Relaxed structures from a DFT study of an adatom of Al on free-standing monolayer PdSe2 (pentagonal)

They can include metastable forms and reference structures, such as a clean host or a free molecule. Learned potentials proposed many of the starting structures, and made any amorphous part.

A slab (AlPd24Se48, charge +2, net moment 1 μB), relaxed in r2SCAN+rVV10:
73
Lattice="16.9274 11.692 0 -16.9274 11.692 0 0 0 18" pbc="T T F"
Se 14.045 10.161 7.756
Se -1.228 1.469 8.033
Se 10.039 7.251 8.127
Se 10.029 13.131 8.136
Se -2.846 15.955 8.127
Se -1.161 18.855 8.051
Se -2.844 4.339 8.217
Se 2.835 4.342 8.152
Se -1.245 7.248 8.225
Se 4.422 7.259 8.196
Se -14.096 10.179 8.163
Se -8.476 10.164 8.228
Se -2.841 10.156 8.237
Se 2.809 10.17 8.217
Se 8.404 10.157 8.181
Se -12.474 13.089 8.208
Se -6.867 13.08 8.212
Se -1.215 13.063 8.201
Se 4.42 13.095 8.212
Se -8.495 15.997 8.17
Se 2.813 16.019 8.241
Se 4.436 18.92 8.23
Se -6.863 7.238 8.256
Se 8.461 16.026 8.251
Pd -0.641 21.161 8.728
Pd 13.458 12.382 8.805
Pd -3.401 18.212 8.822
Pd -0.609 3.641 8.909
Pd 7.848 6.545 8.937
Pd 10.642 9.496 8.888
Pd -14.694 12.418 8.934
Pd 7.839 12.398 8.949
Pd -6.267 15.322 8.93
Pd -0.627 15.308 8.936
Pd 5.035 3.631 8.958
Pd -3.453 6.549 9.025
Pd -9.084 6.556 9.012
Pd 2.208 6.557 8.95
Pd -11.907 9.466 8.982
Pd -6.262 9.472 9.005
Pd -0.618 9.471 8.99
Pd 5.027 9.481 8.978
Pd -9.083 12.399 8.984
Pd -3.439 12.394 8.975
Pd 2.204 12.398 8.978
Pd 5.026 15.323 8.995
Pd 10.676 15.322 8.991
Pd 2.196 18.254 8.965
Se -4.03 20.471 9.415
Se -0.037 0.045 9.549
Se 11.212 11.731 9.649
Se -5.626 17.564 9.622
Se -4.021 2.906 9.726
Se 1.63 2.971 9.678
Se -0.006 5.855 9.716
Se 5.637 5.862 9.709
Se 1.605 8.779 9.74
Se 7.241 8.77 9.733
Se -0.01 11.7 9.747
Se 5.628 11.713 9.738
Se -9.676 14.638 9.733
Se -4.052 14.633 9.706
Se 1.579 14.625 9.738
Se 7.239 14.618 9.745
Se -0.026 17.547 9.687
Se 1.553 20.497 9.65
Se -5.672 5.86 9.802
Se -9.691 8.789 9.758
Se -4.046 8.786 9.78
Se -11.296 11.699 9.75
Se -5.656 11.71 9.75
Se 5.626 17.549 9.777
Al 14.575 10.642 10.244

A slab (AlPd24Se48, charge +2, net moment 1 μB), relaxed in r2SCAN+rVV10:
73
Lattice="16.9274 11.692 0 -16.9274 11.692 0 0 0 18" pbc="T T F"
Se -1.353 1.612 7.242
Se -2.875 4.464 7.731
Se -1.226 7.309 7.983
Se 10.035 13.085 7.997
Se -6.92 7.289 8.054
Se -2.849 10.221 8.121
Se 8.391 16.015 8.071
Se 2.777 4.269 8.183
Se 4.402 7.21 8.192
Se 10.079 7.254 8.242
Se 2.813 10.148 8.195
Se 8.471 10.13 8.157
Se 14.245 10.09 8.169
Se -8.528 10.181 8.185
Se -6.897 13.12 8.235
Se -1.213 13.109 8.227
Se 4.417 13.069 8.205
Se -8.487 16.005 8.227
Se -12.63 13.026 8.317
Se -2.808 16.045 8.306
Se 2.803 15.988 8.288
Se 4.4 18.915 8.335
Se -1.106 18.937 8.427
Pd -0.691 3.666 8.5
Pd 13.482 12.459 8.469
Se -14.179 10.11 8.562
Pd -3.459 6.603 8.699
Pd 10.651 15.341 8.681
Pd -9.09 6.545 8.902
Pd 2.157 6.514 8.883
Pd 5.032 9.448 8.935
Pd -6.284 9.49 8.872
Pd -0.635 9.486 8.874
Pd 10.719 9.507 8.911
Pd 7.867 12.374 8.877
Pd 4.971 3.588 8.998
Pd 7.846 6.545 8.971
Al 15.842 11.938 9.044
Pd -9.119 12.404 8.976
Pd -3.446 12.42 8.956
Pd 2.205 12.363 8.981
Pd -6.263 15.338 9.001
Pd 5.038 15.291 8.98
Pd -11.91 9.443 9.115
Pd -0.607 15.302 9.071
Pd -3.385 18.279 9.066
Se -4.003 3.003 9.244
Pd 2.22 18.179 9.163
Pd -14.78 12.356 9.284
Pd -0.506 21.115 9.399
Se -0.118 5.821 9.486
Se -5.656 5.86 9.466
Se 11.344 11.788 9.514
Se 1.399 2.952 9.622
Se 1.56 8.736 9.643
Se -4.054 8.787 9.593
Se 7.284 14.604 9.648
Se 5.617 5.829 9.702
Se -9.653 8.761 9.736
Se 7.256 8.779 9.71
Se -5.667 11.693 9.684
Se -0.026 11.683 9.723
Se 5.661 11.677 9.684
Se -9.714 14.626 9.745
Se -11.313 11.699 9.809
Se -4.053 14.634 9.772
Se 1.618 14.571 9.791
Se 5.671 17.506 9.774
Se -5.629 17.573 9.757
Se -4.007 20.54 9.757
Se 0.013 17.478 9.942
Se 1.69 20.33 10.116
Se 0.296 23.165 10.758

A slab (AlPd24Se48, net moment 1 μB), relaxed in r2SCAN+rVV10:
73
Lattice="16.9274 11.692 0 -16.9274 11.692 0 0 0 18" pbc="T T F"
Se -1.355 1.793 7.255
Se -2.882 4.543 7.909
Se 14.442 10.16 8.123
Se 10.073 13.075 8.224
Se 2.792 4.304 8.305
Se -6.914 7.285 8.342
Se -1.233 7.354 8.252
Se 4.401 7.24 8.372
Se 8.511 10.137 8.353
Se 2.811 10.174 8.437
Se 8.411 16.023 8.352
Se 10.105 7.214 8.523
Se -8.511 10.176 8.461
Se -2.849 10.228 8.463
Pd 13.579 12.49 8.513
Se -12.617 13.03 8.46
Se -6.883 13.095 8.512
Se 4.412 13.089 8.482
Se -8.462 15.997 8.464
Pd -0.683 3.744 8.614
Se -1.231 13.112 8.592
Se 2.796 15.995 8.623
Se 4.386 18.902 8.644
Al 16.076 11.803 8.713
Se -2.82 16.025 8.683
Se -14.19 10.078 8.774
Se -1.202 18.93 8.773
Pd 10.682 15.334 8.909
Pd -3.458 6.631 8.966
Pd 2.166 6.535 9.073
Pd 5.04 9.46 9.146
Pd 10.745 9.47 9.139
Pd 7.902 12.369 9.106
Pd 4.965 3.596 9.15
Pd -9.083 6.546 9.194
Pd 7.848 6.536 9.179
Pd -6.282 9.482 9.184
Pd -0.625 9.502 9.176
Pd -9.12 12.399 9.223
Pd -3.458 12.411 9.313
Pd 2.213 12.375 9.284
Pd -6.274 15.314 9.309
Pd 5.045 15.292 9.278
Se -3.958 2.985 9.366
Pd -11.918 9.443 9.358
Pd -14.795 12.36 9.37
Pd -0.611 15.299 9.427
Pd -3.443 18.242 9.47
Pd 2.205 18.19 9.483
Se 11.503 11.742 9.62
Pd -0.534 21.104 9.639
Se 1.388 2.961 9.702
Se -5.633 5.84 9.739
Se -0.095 5.839 9.703
Se 5.606 5.833 9.872
Se 1.583 8.741 9.9
Se -4.061 8.781 9.922
Se 7.267 8.779 9.885
Se 5.696 11.672 9.911
Se -9.744 14.627 9.949
Se 7.302 14.589 9.906
Se -9.666 8.769 10.006
Se -11.335 11.714 10
Se -5.686 11.685 10.018
Se -0.002 11.678 10.053
Se -4.082 14.611 10.136
Se 1.62 14.572 10.133
Se -5.687 17.539 10.11
Se 5.687 17.502 10.071
Se -4.09 20.468 10.157
Se -0.003 17.491 10.26
Se 1.654 20.366 10.388
Se -16.753 11.619 10.745

A slab (AlPd24Se48, charge +1), relaxed in r2SCAN+rVV10:
73
Lattice="16.9274 11.692 0 -16.9274 11.692 0 0 0 18" pbc="T T F"
Se -1.358 1.602 7.235
Se -2.872 4.462 7.735
Se -1.235 7.308 7.976
Se 10.041 13.088 8.022
Se -6.92 7.289 8.066
Se -2.846 10.218 8.123
Se 8.403 16.024 8.101
Se 2.787 4.269 8.157
Se 4.4 7.222 8.18
Se 2.816 10.149 8.17
Se 8.478 10.13 8.183
Se 14.246 10.086 8.188
Se -8.516 10.192 8.206
Se -1.216 13.11 8.233
Se 4.419 13.079 8.207
Se -8.479 16.005 8.248
Se 10.086 7.254 8.271
Se -12.628 13.029 8.332
Se -6.891 13.116 8.253
Se -2.808 16.043 8.33
Se 2.806 15.99 8.31
Se 4.404 18.912 8.363
Pd -0.687 3.66 8.491
Pd 13.484 12.455 8.481
Se -1.103 18.935 8.453
Se -14.177 10.111 8.575
Pd -3.46 6.602 8.702
Pd 10.66 15.345 8.706
Pd 2.16 6.515 8.864
Pd -9.085 6.551 8.93
Pd -6.278 9.491 8.891
Pd -0.631 9.483 8.865
Pd 5.03 9.453 8.938
Pd 10.723 9.508 8.942
Pd 7.869 12.374 8.892
Pd 4.973 3.592 8.998
Pd 7.85 6.544 8.985
Al 15.852 11.937 9.038
Pd -9.112 12.409 9.006
Pd -3.443 12.417 8.965
Pd 2.209 12.363 8.976
Pd -6.261 15.335 9.029
Pd 5.04 15.293 9.001
Pd -11.908 9.443 9.131
Pd -0.606 15.301 9.086
Pd -3.38 18.278 9.095
Pd 2.224 18.179 9.189
Se -3.994 3.003 9.254
Pd -14.777 12.36 9.294
Pd -0.503 21.119 9.411
Se -0.109 5.817 9.466
Se -5.651 5.867 9.497
Se 11.352 11.791 9.54
Se 1.407 2.963 9.617
Se 1.564 8.739 9.639
Se -4.05 8.783 9.601
Se 5.614 5.836 9.695
Se 7.244 8.775 9.72
Se -5.657 11.693 9.717
Se -0.016 11.673 9.717
Se 5.66 11.681 9.689
Se 7.283 14.603 9.666
Se -9.65 8.769 9.755
Se -11.307 11.698 9.823
Se -9.721 14.632 9.764
Se -4.053 14.624 9.796
Se 1.615 14.564 9.808
Se 5.68 17.505 9.801
Se -5.621 17.569 9.787
Se -4.003 20.539 9.783
Se 0.018 17.472 9.965
Se 1.691 20.334 10.133
Se 0.292 23.18 10.765

A slab (AlPd24Se48, net moment 1 μB), relaxed in HSE06:
73
Lattice="17.0428 11.6918 0 -17.0428 11.6918 0 0 0 17" pbc="T T F"
Se -1.419 1.809 6.786
Se -2.896 4.541 7.45
Se 14.545 10.168 7.679
Se 2.833 4.305 7.842
Se -1.254 7.351 7.803
Se 10.122 13.075 7.758
Se 4.427 7.241 7.921
Se -6.979 7.294 7.886
Se 8.566 10.137 7.891
Se 8.466 16.028 7.894
Se -8.56 10.182 8.03
Se -2.858 10.23 8.019
Se 2.839 10.177 7.982
Pd 13.647 12.5 8.028
Se -12.687 13.031 8.014
Se 4.43 13.091 8.035
Se -8.512 15.998 8.037
Pd -0.693 3.746 8.128
Se 10.158 7.214 8.084
Se -6.94 13.099 8.08
Al 16.168 11.817 8.213
Se -1.25 13.114 8.152
Se -2.831 16.025 8.248
Se 2.825 15.998 8.183
Se 4.411 18.906 8.215
Se -14.264 10.079 8.34
Se -1.22 18.932 8.329
Pd 10.742 15.34 8.417
Pd -3.485 6.633 8.487
Pd 2.185 6.537 8.59
Pd 7.946 12.373 8.623
Pd 5.009 3.603 8.684
Pd 7.899 6.542 8.721
Pd -9.147 6.552 8.726
Pd -6.325 9.488 8.718
Pd -0.629 9.504 8.704
Pd 5.071 9.466 8.673
Pd 10.8 9.475 8.672
Pd -9.177 12.407 8.776
Pd 2.226 12.379 8.814
Pd 5.077 15.297 8.813
Se -4.016 2.995 8.86
Pd -11.992 9.447 8.909
Pd -14.871 12.366 8.897
Pd -3.481 12.415 8.853
Pd -6.316 15.319 8.857
Pd -0.616 15.303 8.967
Pd -3.473 18.245 9.008
Pd 2.222 18.195 9.025
Se 11.566 11.757 9.121
Se 1.404 2.968 9.187
Se -5.671 5.848 9.225
Se -0.078 5.84 9.2
Pd -0.528 21.106 9.161
Se 5.651 5.844 9.389
Se 1.586 8.746 9.397
Se -4.099 8.785 9.427
Se 7.304 8.793 9.392
Se 5.739 11.68 9.419
Se 7.339 14.595 9.408
Se -9.737 8.774 9.532
Se -11.398 11.723 9.526
Se -5.713 11.691 9.536
Se -9.816 14.638 9.481
Se 0.007 11.682 9.562
Se 1.62 14.578 9.646
Se -5.718 17.549 9.633
Se 5.736 17.506 9.59
Se -4.117 14.618 9.657
Se -4.153 20.466 9.682
Se 0.006 17.501 9.774
Se 1.655 20.378 9.908
Se -16.845 11.618 10.214

A slab (AlPd24Se48, charge -1), relaxed in r2SCAN+rVV10:
73
Lattice="16.9274 11.692 0 -16.9274 11.692 0 0 0 18" pbc="T T F"
Se -0.588 2.072 7.241
Se -2.86 4.372 8.529
Se 2.857 4.368 8.781
Se -6.876 7.24 8.816
Se -1.175 7.284 8.781
Se -8.47 10.171 8.838
Se -12.516 13.093 8.784
Se -14.148 10.134 8.942
Se -2.818 10.204 8.863
Se -6.851 13.113 8.909
Se 8.469 15.978 8.934
Se 4.4 18.918 8.93
Se 4.415 7.261 8.963
Se 2.801 10.169 8.994
Se -1.211 13.123 8.992
Se 4.41 13.077 9.018
Se -8.456 16.034 8.965
Se 2.801 15.999 8.995
Pd -0.544 3.744 9.08
Se 10.071 7.258 9.071
Se 8.443 10.148 9.063
Se 14.122 10.193 9.123
Se 10.065 13.009 9.063
Se -2.823 16.053 9.065
Se -1.242 18.98 9.136
Al -1.344 1.134 9.17
Pd -3.406 6.564 9.442
Pd 5.023 3.621 9.609
Pd -9.065 6.54 9.637
Pd -11.903 9.465 9.629
Pd -6.254 9.466 9.588
Pd -14.712 12.404 9.59
Pd -9.077 12.394 9.614
Pd 10.714 15.295 9.612
Pd 2.187 6.549 9.651
Pd -0.622 9.485 9.654
Pd -3.435 12.405 9.691
Pd -6.256 15.321 9.748
Pd 5.029 15.315 9.733
Pd 7.835 6.545 9.765
Pd 5.005 9.47 9.775
Pd 13.371 12.35 9.836
Pd 2.19 12.392 9.767
Pd 7.815 12.388 9.778
Pd -0.611 15.333 9.801
Pd 2.209 18.234 9.761
Pd 10.63 9.472 9.904
Pd -3.451 18.26 9.882
Pd -0.589 21.176 9.905
Se -3.895 2.998 10.244
Se 1.524 2.96 10.151
Se -5.578 5.839 10.255
Se -0.076 5.826 10.317
Se -4.034 8.759 10.32
Se -11.311 11.713 10.325
Se -9.675 8.782 10.361
Se -5.655 11.676 10.395
Se -9.708 14.6 10.409
Se 5.656 17.554 10.438
Se 5.607 5.823 10.454
Se 1.561 8.751 10.465
Se -0.032 11.693 10.498
Se -4.052 14.608 10.518
Se 1.607 14.621 10.536
Se 7.25 14.634 10.487
Se 1.653 20.462 10.549
Se 7.206 8.759 10.557
Se 5.605 11.697 10.555
Se -5.674 17.533 10.583
Se 0.012 17.55 10.585
Se -16.813 11.719 10.69
Se -4.059 20.485 10.655
Se 11.105 11.708 10.759

A slab (AlPd24Se48, charge -1), relaxed in r2SCAN+rVV10:
73
Lattice="16.9274 11.692 0 -16.9274 11.692 0 0 0 18" pbc="T T F"
Se -1.332 1.881 7.262
Se -2.896 4.569 8.027
Se 14.657 10.217 8.027
Se 2.802 4.327 8.342
Se 4.403 7.257 8.442
Se -1.238 7.384 8.392
Se 8.534 10.153 8.424
Se 10.135 13.046 8.429
Pd 13.67 12.477 8.525
Se -12.601 13.024 8.506
Se -6.898 7.272 8.564
Se 2.805 10.209 8.569
Al 16.263 11.816 8.577
Se -8.428 15.997 8.601
Se 8.444 16.013 8.58
Pd -0.678 3.785 8.672
Se 10.118 7.183 8.679
Se -8.492 10.165 8.655
Se -2.858 10.249 8.677
Se -6.87 13.083 8.708
Se 4.41 13.11 8.666
Se -1.252 13.143 8.833
Se -14.204 10.054 8.909
Se 2.797 16.011 8.857
Se 4.38 18.896 8.854
Se -2.833 16.055 8.958
Se -1.286 18.973 9.008
Pd -3.446 6.638 9.133
Pd 2.172 6.55 9.147
Pd 10.723 15.309 9.101
Pd 4.963 3.6 9.201
Pd 5.04 9.467 9.237
Pd 7.842 6.532 9.284
Pd 10.723 9.438 9.276
Pd -0.622 9.517 9.34
Pd 7.937 12.358 9.262
Pd -9.07 6.539 9.406
Pd -6.272 9.472 9.404
Pd -14.801 12.367 9.392
Pd -9.122 12.394 9.369
Se -3.906 2.94 9.459
Pd -11.926 9.447 9.516
Pd 2.213 12.393 9.471
Pd -6.274 15.313 9.519
Pd 5.055 15.296 9.486
Pd -3.469 12.421 9.555
Se 1.392 2.969 9.72
Se 11.664 11.643 9.705
Pd -0.617 15.323 9.668
Pd 2.19 18.213 9.696
Se -0.079 5.852 9.806
Pd -3.487 18.264 9.755
Pd -0.552 21.149 9.767
Se -5.595 5.815 9.933
Se 5.59 5.833 9.942
Se 7.273 8.787 9.948
Se 1.596 8.743 10.013
Se 5.72 11.655 10.037
Se -9.763 14.632 10.045
Se -4.046 8.774 10.128
Se -11.359 11.733 10.102
Se 7.315 14.565 10.1
Se -9.679 8.771 10.188
Se -5.697 11.679 10.239
Se 0.006 11.681 10.245
Se -5.733 17.546 10.338
Se 5.698 17.501 10.278
Se -4.096 14.617 10.393
Se 1.62 14.581 10.354
Se -0.023 17.535 10.465
Se -4.249 20.436 10.544
Se 1.618 20.407 10.571
Se -16.8 11.73 10.738

A slab (AlPd24Se48, charge -1, net moment 2 μB), relaxed in r2SCAN+rVV10:
73
Lattice="16.9274 11.692 0 -16.9274 11.692 0 0 0 18" pbc="T T F"
Se -1.256 1.757 7.213
Se -2.877 4.524 7.879
Se -1.213 7.363 8.203
Se 14.417 10.137 8.227
Se 10.056 13.08 8.228
Se 2.803 4.305 8.321
Se -6.921 7.302 8.317
Se 8.405 16.031 8.337
Se 4.406 7.243 8.391
Se 8.494 10.139 8.352
Se 2.808 10.184 8.445
Se -2.845 10.25 8.445
Se -8.51 10.187 8.481
Pd 13.544 12.509 8.458
Se -12.6 13.036 8.491
Se -6.877 13.107 8.541
Se 4.406 13.097 8.5
Se -8.456 16.002 8.52
Pd -0.676 3.733 8.583
Se 10.1 7.198 8.559
Se -1.232 13.137 8.618
Se 2.796 16.009 8.641
Se -2.818 16.05 8.75
Se 4.389 18.918 8.666
Se -14.181 10.084 8.839
Se -1.229 18.95 8.817
Pd -3.438 6.638 8.899
Al 15.923 11.863 8.855
Pd 10.68 15.344 8.893
Pd 2.167 6.538 9.07
Pd 7.886 12.378 9.108
Pd 4.971 3.602 9.184
Pd 7.841 6.539 9.218
Pd -9.077 6.552 9.19
Pd -6.275 9.49 9.173
Pd -0.626 9.508 9.155
Pd 5.031 9.466 9.164
Pd 10.708 9.47 9.167
Pd -9.11 12.406 9.256
Pd -3.455 12.421 9.33
Pd 2.207 12.382 9.297
Pd 5.046 15.3 9.286
Se -3.953 3.018 9.38
Pd -11.901 9.454 9.396
Pd -14.766 12.376 9.41
Pd -6.27 15.318 9.364
Pd -0.606 15.316 9.47
Pd -3.462 18.249 9.541
Pd 2.221 18.203 9.522
Se 11.477 11.732 9.605
Se 1.381 2.962 9.707
Se -5.608 5.846 9.681
Se -0.103 5.838 9.665
Pd -0.503 21.109 9.681
Se 5.598 5.841 9.908
Se 1.572 8.741 9.891
Se -4.049 8.777 9.881
Se 7.26 8.791 9.899
Se 5.687 11.678 9.931
Se 7.306 14.6 9.902
Se -9.645 8.768 10.03
Se -11.321 11.721 10.035
Se -5.678 11.68 10.028
Se -9.745 14.628 9.996
Se -0.007 11.678 10.058
Se 5.698 17.507 10.075
Se -4.078 14.61 10.183
Se 1.626 14.581 10.151
Se -5.705 17.544 10.178
Se -4.129 20.481 10.23
Se 0 17.516 10.293
Se 1.701 20.371 10.468
Se -16.727 11.672 10.787

A slab (AlPd24Se48, charge -1), relaxed in HSE06:
73
Lattice="17.0428 11.6918 0 -17.0428 11.6918 0 0 0 17" pbc="T T F"
Se -0.693 2.122 6.716
Se -2.886 4.391 8.077
Se 2.903 4.374 8.331
Se -12.586 13.09 8.347
Se -6.935 7.239 8.433
Se -1.201 7.295 8.373
Se -14.215 10.118 8.506
Se -8.515 10.165 8.464
Se -2.833 10.204 8.498
Se -6.903 13.106 8.543
Se 8.528 15.978 8.545
Se 4.428 18.907 8.546
Al -1.389 1.123 8.632
Pd -0.563 3.764 8.569
Se 4.445 7.262 8.552
Se 2.833 10.17 8.606
Se 10.106 13.006 8.646
Se -1.232 13.115 8.631
Se 4.431 13.073 8.646
Se -8.499 16.025 8.581
Se 2.834 15.991 8.62
Se 10.127 7.246 8.676
Se 8.508 10.145 8.672
Se 14.221 10.16 8.674
Se -2.835 16.036 8.693
Se -1.262 18.954 8.723
Pd -3.434 6.57 9.014
Pd -14.803 12.398 9.094
Pd 5.061 3.621 9.166
Pd -9.127 6.54 9.236
Pd 2.209 6.548 9.199
Pd -11.978 9.462 9.209
Pd -6.296 9.463 9.194
Pd -0.626 9.486 9.245
Pd -9.139 12.393 9.209
Pd 10.784 15.291 9.171
Pd 7.888 6.54 9.349
Pd 13.463 12.337 9.342
Pd -3.46 12.403 9.311
Pd 5.065 15.313 9.338
Pd 2.226 18.233 9.345
Pd 5.042 9.469 9.363
Pd 2.207 12.391 9.371
Pd 7.866 12.387 9.369
Pd -6.298 15.319 9.357
Pd -0.615 15.329 9.408
Pd -0.593 21.167 9.428
Pd 10.704 9.469 9.474
Pd -3.475 18.254 9.465
Se 1.512 2.954 9.601
Se -3.927 2.998 9.738
Se -5.606 5.831 9.805
Se -0.055 5.821 9.829
Se -9.751 8.784 9.941
Se -4.072 8.756 9.904
Se -11.385 11.72 9.871
Se 5.65 5.824 10.003
Se 1.565 8.744 10.015
Se -5.685 11.675 9.989
Se -9.789 14.603 9.972
Se 5.705 17.555 10.018
Se 7.247 8.757 10.118
Se -16.928 11.728 10.122
Se -0.017 11.69 10.083
Se 5.654 11.695 10.134
Se -4.09 14.611 10.113
Se 1.609 14.623 10.118
Se 7.294 14.636 10.061
Se 0.021 17.556 10.148
Se 1.651 20.475 10.074
Se -5.703 17.539 10.154
Se -4.086 20.493 10.19
Se 11.202 11.707 10.284

A slab (AlPd24Se48, charge -2, net moment 1 μB), relaxed in r2SCAN+rVV10:
73
Lattice="16.9274 11.692 0 -16.9274 11.692 0 0 0 18" pbc="T T F"
Se -1.295 1.357 7.178
Se -2.886 4.364 7.397
Se 3.008 4.326 7.453
Se -1.202 7.259 7.451
Se -2.856 10.234 7.626
Se 2.87 10.18 7.625
Se 4.509 7.242 7.679
Se -6.956 7.291 7.709
Se -1.24 13.132 7.833
Se 4.464 13.116 7.836
Se -8.569 10.232 7.918
Se 8.454 16.009 7.867
Se 8.551 10.155 8.037
Se -6.966 13.145 8.013
Se 10.136 13.055 8.013
Se 2.801 16.019 7.994
Pd -0.691 3.624 8.136
Se -8.506 16.004 8.14
Pd 2.251 6.514 8.215
Pd -3.414 6.588 8.226
Se 10.11 7.252 8.19
Se -2.825 16.057 8.16
Se 4.336 18.968 8.176
Pd -0.622 9.461 8.296
Se -12.954 13.159 8.337
Se -1.167 18.932 8.429
Pd -6.301 9.497 8.497
Pd 5.038 9.474 8.516
Pd 2.234 12.36 8.499
Pd -9.094 6.56 8.628
Se 14.342 10.147 8.598
Pd -3.452 12.397 8.573
Pd 10.705 15.352 8.551
Se -14.28 10.138 8.671
Pd 7.887 12.397 8.709
Pd 5.039 15.317 8.68
Pd 4.952 3.659 8.753
Pd 7.842 6.561 8.794
Pd -9.19 12.434 8.769
Pd 13.656 12.498 8.798
Pd -0.607 15.263 8.807
Se 0.036 5.793 8.908
Pd 10.727 9.495 8.944
Pd -6.283 15.312 8.867
Se 1.583 8.712 9.012
Pd -11.966 9.482 8.97
Pd 2.216 18.14 9.035
Se -5.585 5.916 9.114
Se -4.031 8.779 9.094
Pd -3.425 18.224 9.06
Se -3.91 3.146 9.199
Se 0.015 11.618 9.193
Se -5.653 11.662 9.348
Se 5.553 5.913 9.358
Se 5.63 11.695 9.355
Se 1.633 14.512 9.428
Se 7.266 14.628 9.408
Al -0.812 1.243 9.455
Se -9.676 8.781 9.45
Se 7.185 8.793 9.454
Pd -14.96 12.32 9.522
Se -4.056 14.549 9.538
Se 5.68 17.516 9.512
Se -11.394 11.756 9.597
Se 11.364 11.766 9.6
Se -9.8 14.627 9.628
Pd -0.527 20.97 9.567
Se -5.667 17.51 9.709
Se 0.018 17.377 9.8
Se -4.061 20.442 9.886
Se 0.878 2.831 9.967
Se 1.718 20.211 10.172
Se 0.097 22.972 10.822

A slab (AlPd24Se48, charge -2, net moment 1 μB), relaxed in r2SCAN+rVV10:
73
Lattice="16.9274 11.692 0 -16.9274 11.692 0 0 0 18" pbc="T T F"
Se -1.358 1.322 7.205
Se 3.047 4.333 7.24
Se -2.875 4.358 7.218
Se -1.21 7.237 7.32
Se 4.506 7.236 7.422
Se -2.854 10.214 7.439
Se 2.851 10.181 7.373
Se -6.949 7.29 7.519
Se -1.235 13.123 7.594
Se 4.441 13.125 7.575
Se 8.418 16.022 7.596
Se -8.564 10.221 7.726
Se 8.53 10.156 7.73
Se 10.109 13.049 7.695
Se -6.946 13.134 7.77
Se 2.783 16.033 7.779
Se 10.114 7.259 7.866
Se -8.504 15.998 7.866
Se -2.817 16.063 7.877
Pd 2.265 6.514 8.008
Se 4.308 18.982 8.007
Pd -0.717 3.648 8.099
Pd -3.433 6.565 8.079
Pd -0.621 9.456 8.11
Pd 5.028 9.476 8.243
Se 14.31 10.125 8.215
Se -12.878 13.156 8.191
Se -1.146 18.949 8.177
Pd -6.295 9.49 8.311
Pd -3.443 12.396 8.346
Pd 2.224 12.362 8.26
Pd 10.67 15.337 8.266
Pd -9.098 6.556 8.412
Pd 7.872 12.389 8.413
Pd 5.023 15.316 8.438
Pd 5.006 3.663 8.531
Pd 7.855 6.569 8.505
Se -14.279 10.144 8.485
Pd 13.525 12.405 8.472
Pd 10.715 9.494 8.619
Pd -9.155 12.427 8.57
Pd -6.27 15.319 8.583
Pd -0.611 15.269 8.56
Se 0.065 5.815 8.795
Se 1.598 8.717 8.794
Pd -11.964 9.478 8.796
Pd 2.181 18.143 8.84
Pd -3.415 18.243 8.757
Se -3.987 3.038 8.888
Se -5.619 5.889 8.924
Se -4.035 8.766 8.92
Se 0.011 11.623 8.978
Se 5.578 5.936 9.11
Se -5.642 11.671 9.135
Se 5.622 11.698 9.075
Se 7.255 14.618 9.137
Se 7.181 8.794 9.165
Se 1.622 14.511 9.199
Al -0.376 1.22 9.287
Se -9.671 8.771 9.261
Se 11.322 11.764 9.319
Se -4.047 14.568 9.272
Se 5.678 17.502 9.295
Pd -0.57 21.012 9.331
Se -11.343 11.748 9.428
Se -9.749 14.646 9.409
Se -5.662 17.53 9.396
Pd -14.857 12.327 9.463
Se -4.077 20.462 9.545
Se -0.021 17.381 9.581
Se 1.038 2.962 9.833
Se 1.655 20.224 9.943
Se -0.001 22.913 10.795

A slab (AlPd24Se48, charge -2, net moment 3 μB), relaxed in r2SCAN+rVV10:
73
Lattice="16.9274 11.692 0 -16.9274 11.692 0 0 0 18" pbc="T T F"
Se -1.362 1.378 7.139
Se -2.927 4.404 7.419
Se -1.224 7.287 7.537
Se 2.879 4.272 7.748
Se 2.848 10.192 7.744
Se 4.474 7.236 7.757
Se -2.873 10.238 7.771
Se -6.971 7.296 7.895
Se -1.229 13.141 7.942
Se 10.083 13.068 7.941
Se 8.523 10.15 7.977
Se 4.433 13.13 7.968
Se 8.392 16.028 7.965
Se 10.097 7.242 8.148
Se -6.938 13.113 8.107
Se -8.499 15.989 8.145
Pd -0.728 3.657 8.219
Se -8.57 10.192 8.156
Se 2.802 16.034 8.22
Se -2.807 16.061 8.215
Pd -3.441 6.59 8.324
Pd 2.221 6.53 8.359
Pd -0.641 9.474 8.413
Se 14.341 10.119 8.445
Se -12.743 13.04 8.478
Pd 10.668 15.343 8.546
Se -1.131 18.944 8.494
Se 4.346 18.945 8.468
Pd 5.027 9.467 8.575
Pd 2.215 12.363 8.645
Pd 13.575 12.429 8.584
Pd -6.29 9.49 8.69
Pd -3.443 12.411 8.694
Pd 7.869 12.382 8.714
Pd 4.962 3.62 8.846
Pd -9.097 6.545 8.84
Pd 7.837 6.553 8.787
Pd 10.72 9.498 8.843
Se -14.232 10.059 8.787
Pd -9.135 12.42 8.948
Pd -6.273 15.314 8.893
Pd -0.611 15.273 8.929
Pd 5.037 15.297 8.874
Se -0.026 5.844 9.034
Al -0.286 1.226 9.148
Se -3.964 3.048 9.084
Se 1.567 8.728 9.135
Pd -3.417 18.245 9.054
Se -5.588 5.876 9.227
Pd -11.922 9.447 9.242
Se -4.019 8.771 9.252
Se -0.011 11.63 9.33
Pd 2.193 18.144 9.268
Se 5.564 5.905 9.408
Se 7.211 8.793 9.443
Se 5.632 11.668 9.419
Se -5.633 11.677 9.492
Se 11.38 11.767 9.468
Se 7.287 14.591 9.516
Pd -14.82 12.295 9.619
Se 1.608 14.504 9.606
Se -4.054 14.584 9.612
Pd -0.559 21.034 9.587
Se -9.629 8.752 9.736
Se -9.755 14.664 9.693
Se -5.662 17.533 9.685
Se 1.22 2.968 9.783
Se 5.703 17.463 9.76
Se -4.066 20.481 9.787
Se -11.296 11.72 9.853
Se -0.031 17.395 9.946
Se 1.651 20.254 10.322
Se -0.022 23.088 10.861
